Relaxed structures: P63/mmc Tc(0001) on Pnma TiSi(210)

15 cells of Tc(0001) on 2 of TiSi(210), with [25-70] along [1-20]; the film is strained by +2.4% and −2.2% in the plane and +0.2% along its normal. The learned potential PET-MAD placed the film on the substrate, for up to three pairs of terminations. DFT then relaxed up to 6 Å on each side of the interface, with the rest of the substrate held and the rest of the film rigid, and the same atoms of each slab alone.

The interface (Si40Tc90Ti40), relaxed in r2SCAN+rVV10:
170
Lattice="0 9.7399 0 -9.9762 0 0 0 0 38.4" pbc="T T F"
Si -9.239 1.668 7.57
Si -4.251 1.668 7.57
Si -8.221 6.538 7.569
Si -3.233 6.538 7.569
Ti -8.096 4.033 8.009
Ti -3.108 4.033 8.009
Ti -9.363 8.901 8.007
Ti -4.375 8.901 8.007
Si -5.653 3.433 8.283
Si -0.665 3.433 8.283
Si -6.817 8.303 8.281
Si -1.829 8.303 8.281
Ti -6.835 1.139 8.426
Ti -1.847 1.139 8.426
Ti -5.636 6.01 8.428
Ti -0.648 6.01 8.428
Ti -9.322 1.777 10.238
Ti -4.334 1.777 10.238
Si -9.316 4.338 10.152
Si -4.328 4.338 10.152
Ti -8.137 6.647 10.238
Ti -3.149 6.647 10.238
Si -8.144 9.208 10.151
Si -3.156 9.208 10.151
Ti -6.868 3.752 10.749
Ti -1.88 3.752 10.749
Ti -5.604 8.623 10.749
Ti -0.616 8.623 10.749
Si -6.733 1.203 10.928
Si -1.745 1.203 10.928
Si -5.738 6.073 10.929
Si -0.75 6.073 10.929
Si -8.204 2.121 12.544
Si -3.216 2.121 12.544
Si -9.254 6.991 12.544
Si -4.266 6.991 12.544
Ti -9.337 4.425 12.69
Ti -4.349 4.425 12.69
Ti -8.121 9.295 12.69
Ti -3.133 9.295 12.69
Ti -5.627 1.549 13.181
Ti -0.639 1.549 13.181
Ti -6.843 6.419 13.181
Ti -1.855 6.419 13.181
Si -6.768 3.855 13.33
Si -1.772 3.86 13.326
Si -5.71 8.724 13.334
Si -0.716 8.726 13.339
Si -8.223 4.809 14.969
Si -3.228 4.802 14.97
Si -9.237 9.68 14.978
Si -4.259 9.668 14.967
Ti -3.084 2.234 15.078
Ti -4.378 7.117 15.138
Ti -8.108 2.265 15.164
Ti -9.348 7.14 15.156
Ti -5.652 4.269 15.632
Ti -0.641 4.264 15.621
Ti -6.834 9.118 15.632
Ti -1.85 9.143 15.636
Si -5.678 1.673 15.68
Si -0.632 1.698 15.749
Si -6.845 6.564 15.738
Si -1.851 6.571 15.693
Si -4.291 2.692 17.261
Ti -8.078 4.846 17.528
Ti -9.292 9.732 17.544
Ti -4.318 0.156 17.555
Ti -3.075 4.949 17.561
Si -3.232 7.525 17.563
Ti -1.948 2.162 17.819
Si -9.27 2.501 17.76
Ti -0.685 6.998 17.799
Si -8.184 7.371 17.757
Ti -6.777 2.093 17.882
Ti -5.633 6.867 17.862
Si -5.617 4.378 18.242
Si -0.556 4.482 18.166
Si -6.708 9.313 18.191
Si -1.751 9.331 18.205
Tc -3.824 2.591 19.676
Tc -8.268 1.139 19.947
Tc -2.339 7.102 19.941
Tc -0.864 1.793 19.984
Tc -6.97 5.786 19.975
Tc -9.595 6.279 19.968
Tc -4.892 7.906 19.995
Tc -8.979 3.733 20.061
Tc -7.7 8.295 20.14
Tc -3.015 0.086 20.181
Tc -5.662 0.634 20.169
Tc -1.795 4.421 20.183
Tc -4.336 5.252 20.171
Tc -0.309 8.914 20.15
Tc -6.387 3.222 20.267
Tc -2.507 1.52 22.131
Tc -8.5 5.32 22.144
Tc -1.189 6.001 22.122
Tc -6.449 7.27 22.146
Tc -7.201 0.122 22.179
Tc -9.849 0.785 22.157
Tc -5.128 2.099 22.205
Tc -7.868 2.665 22.245
Tc -0.499 3.397 22.172
Tc -3.233 4.016 22.194
Tc -5.87 4.71 22.225
Tc -3.786 6.671 22.174
Tc -9.153 7.88 22.218
Tc -1.854 8.598 22.173
Tc -4.527 9.217 22.235
Tc -5.661 0.604 24.434
Tc -0.996 1.873 24.416
Tc -6.321 3.198 24.408
Tc -8.991 3.831 24.426
Tc -1.659 4.476 24.402
Tc -4.32 5.138 24.43
Tc -9.659 6.416 24.443
Tc -4.993 7.738 24.447
Tc -7.649 8.374 24.412
Tc -0.332 9.018 24.42
Tc -2.991 9.678 24.401
Tc -8.316 1.229 24.477
Tc -3.654 2.522 24.497
Tc -7.011 5.795 24.45
Tc -2.321 7.071 24.463
Tc -7.168 0.143 26.558
Tc -9.829 0.793 26.558
Tc -2.513 1.442 26.558
Tc -5.173 2.091 26.558
Tc -7.833 2.741 26.558
Tc -0.517 3.39 26.558
Tc -3.178 4.039 26.558
Tc -5.838 4.689 26.558
Tc -8.498 5.338 26.558
Tc -1.183 5.987 26.558
Tc -3.843 6.637 26.558
Tc -6.503 7.286 26.558
Tc -9.163 7.935 26.558
Tc -1.848 8.585 26.558
Tc -4.508 9.234 26.558
Tc -5.66 0.585 28.763
Tc -8.321 1.234 28.763
Tc -1.005 1.884 28.763
Tc -3.665 2.533 28.763
Tc -6.325 3.182 28.763
Tc -8.986 3.832 28.763
Tc -1.67 4.481 28.763
Tc -4.33 5.13 28.763
Tc -6.99 5.78 28.763
Tc -9.651 6.429 28.763
Tc -2.335 7.078 28.763
Tc -4.995 7.728 28.763
Tc -7.655 8.377 28.763
Tc -0.34 9.026 28.763
Tc -3 9.676 28.763
Tc -7.157 0.14 30.862
Tc -9.817 0.79 30.862
Tc -2.501 1.439 30.862
Tc -5.162 2.088 30.862
Tc -7.822 2.738 30.862
Tc -0.506 3.387 30.862
Tc -3.167 4.036 30.862
Tc -5.827 4.686 30.862
Tc -8.487 5.335 30.862
Tc -1.171 5.984 30.862
Tc -3.832 6.634 30.862
Tc -6.492 7.283 30.862
Tc -9.152 7.932 30.862
Tc -1.836 8.582 30.862
Tc -4.497 9.231 30.862

The strained slab of P63/mmc Tc(0001) alone (Tc90), relaxed in r2SCAN+rVV10:
90
Lattice="0 9.7399 0 -9.9762 0 0 0 0 24" pbc="T T F"
Tc -5.572 0.519 6.638
Tc -8.232 1.168 6.638
Tc -0.916 1.818 6.638
Tc -3.577 2.467 6.638
Tc -6.237 3.116 6.638
Tc -8.897 3.766 6.638
Tc -1.581 4.415 6.638
Tc -4.242 5.064 6.638
Tc -6.902 5.714 6.638
Tc -9.562 6.363 6.638
Tc -2.247 7.012 6.638
Tc -4.907 7.662 6.638
Tc -7.567 8.311 6.638
Tc -0.251 8.96 6.638
Tc -2.912 9.61 6.638
Tc -7.11 0.084 8.667
Tc -9.77 0.733 8.667
Tc -2.454 1.382 8.667
Tc -5.114 2.032 8.667
Tc -7.775 2.681 8.667
Tc -0.459 3.33 8.667
Tc -3.119 3.98 8.667
Tc -5.78 4.629 8.667
Tc -8.44 5.278 8.667
Tc -1.124 5.928 8.667
Tc -3.784 6.577 8.667
Tc -6.445 7.226 8.667
Tc -9.105 7.876 8.667
Tc -1.789 8.525 8.667
Tc -4.449 9.174 8.667
Tc -5.6 0.531 10.969
Tc -8.26 1.18 10.969
Tc -0.944 1.829 10.969
Tc -3.604 2.479 10.969
Tc -6.265 3.128 10.969
Tc -8.925 3.777 10.969
Tc -1.609 4.427 10.969
Tc -4.269 5.076 10.969
Tc -6.93 5.725 10.969
Tc -9.59 6.375 10.969
Tc -2.274 7.024 10.969
Tc -4.934 7.673 10.969
Tc -7.595 8.323 10.969
Tc -0.279 8.972 10.969
Tc -2.939 9.621 10.969
Tc -7.11 0.088 13.078
Tc -9.771 0.738 13.078
Tc -2.455 1.387 13.078
Tc -5.115 2.036 13.078
Tc -7.776 2.686 13.078
Tc -0.46 3.335 13.078
Tc -3.12 3.984 13.078
Tc -5.78 4.634 13.078
Tc -8.441 5.283 13.078
Tc -1.125 5.932 13.078
Tc -3.785 6.582 13.078
Tc -6.445 7.231 13.078
Tc -9.106 7.88 13.078
Tc -1.79 8.53 13.078
Tc -4.45 9.179 13.078
Tc -5.603 0.53 15.283
Tc -8.263 1.179 15.283
Tc -0.947 1.829 15.283
Tc -3.607 2.478 15.283
Tc -6.268 3.127 15.283
Tc -8.928 3.777 15.283
Tc -1.612 4.426 15.283
Tc -4.272 5.075 15.283
Tc -6.933 5.725 15.283
Tc -9.593 6.374 15.283
Tc -2.277 7.023 15.283
Tc -4.937 7.673 15.283
Tc -7.598 8.322 15.283
Tc -0.282 8.971 15.283
Tc -2.942 9.621 15.283
Tc -7.099 0.085 17.382
Tc -9.759 0.735 17.382
Tc -2.444 1.384 17.382
Tc -5.104 2.033 17.382
Tc -7.764 2.683 17.382
Tc -0.448 3.332 17.382
Tc -3.109 3.981 17.382
Tc -5.769 4.63 17.382
Tc -8.429 5.28 17.382
Tc -1.113 5.929 17.382
Tc -3.774 6.579 17.382
Tc -6.434 7.228 17.382
Tc -9.094 7.877 17.382
Tc -1.779 8.526 17.382
Tc -4.439 9.176 17.382
